Relaxed crystal structures

Hf16Ta32N16F (Pm), no spin, relaxed in r2SCAN:
{"group": "Pm", "cell": {"a": 9.248, "b": 9.227, "c": 11.369, "beta": 90.09}, "sites": [["F", "1a", 1.0178, 0, 0.075], ["N", "1a", 0.2434, 0, 0.2704], ["N", "1a", 0.502, 0, 0.0885], ["N", "2c", 0.2485, 0.2481, 0.0908], ["N", "2c", 0.75, 0.2498, 0.094], ["N", "1b", 0, 0.5, 0.0918], ["N", "1b", 0.4991, 0.5, 0.0931], ["Ta", "1a", 0.0104, 0, 0.2934], ["Ta", "1a", 0.4831, 0, 0.2865], ["Ta", "2c", 0.249, 0.2355, 0.2807], ["Ta", "2c", 0.7492, 0.2483, 0.2855], ["Ta", "1b", 0.0002, 0.5, 0.2891], ["Ta", "1b", 0.4979, 0.5, 0.2857], ["Ta", "1a", -0.0058, 0, 0.5797], ["Ta", "1a", 0.5063, 0, 0.581], ["Ta", "2c", 0.2502, 0.2559, 0.58], ["Ta", "2c", 0.7504, 0.2511, 0.5687], ["Ta", "1b", -0.0012, 0.5, 0.5687], ["Ta", "1b", 0.5017, 0.5, 0.5679], ["Hf", "1a", -0.0003, 0, 0.872], ["Hf", "1a", 0.5049, 0, 0.8888], ["Hf", "2c", 0.2468, 0.25, 0.8955], ["Hf", "2c", 0.7554, 0.247, 0.9018], ["Hf", "1b", -0.0008, 0.5, 0.8954], ["Hf", "1b", 0.5013, 0.5, 0.9015], ["Hf", "1a", 0.2724, 0, 0.0868], ["Hf", "1a", 0.7329, 0, 0.1078], ["Hf", "2c", -0.0021, 0.2656, 0.1063], ["Hf", "2c", 0.5013, 0.2529, 0.0988], ["Hf", "1b", 0.2515, 0.5, 0.1002], ["Hf", "1b", 0.7476, 0.5, 0.1018], ["Ta", "1a", 0.2506, 0, 0.456], ["Ta", "1a", 0.7477, 0, 0.4256], ["Ta", "2c", 0.0007, 0.2492, 0.4268], ["Ta", "2c", 0.4977, 0.2493, 0.4267], ["Ta", "1b", 0.2508, 0.5, 0.4234], ["Ta", "1b", 0.7485, 0.5, 0.4206], ["Ta", "1a", 0.2523, 0, 0.7115], ["Ta", "1a", 0.7493, 0, 0.714], ["Ta", "2c", -0.0034, 0.2562, 0.714], ["Ta", "2c", 0.5049, 0.2566, 0.716], ["Ta", "1b", 0.2522, 0.5, 0.7163], ["Ta", "1b", 0.7492, 0.5, 0.7184], ["N", "1a", 0.2503, 0, 0.9005], ["N", "1a", 0.7559, 0, 0.9124], ["N", "2c", 0.0009, 0.2461, 0.9112], ["N", "2c", 0.5014, 0.2505, 0.9059], ["N", "1b", 0.2506, 0.5, 0.9074], ["N", "1b", 0.7495, 0.5, 0.9083]]}

Ta2B (P-3m1), no spin, relaxed in r2SCAN:
{"group": "P-3m1", "cell": {"a": 3.162, "c": 5.02}, "sites": [["B", "1a", 0, 0, 0], ["Ta", "2d", "1/3", "2/3", 0.261]]}

Ta2C (P-3m1), no spin, relaxed in r2SCAN:
{"group": "P-3m1", "cell": {"a": 3.11, "c": 4.94}, "sites": [["C", "1a", 0, 0, 0], ["Ta", "2d", "1/3", "2/3", 0.2537]]}
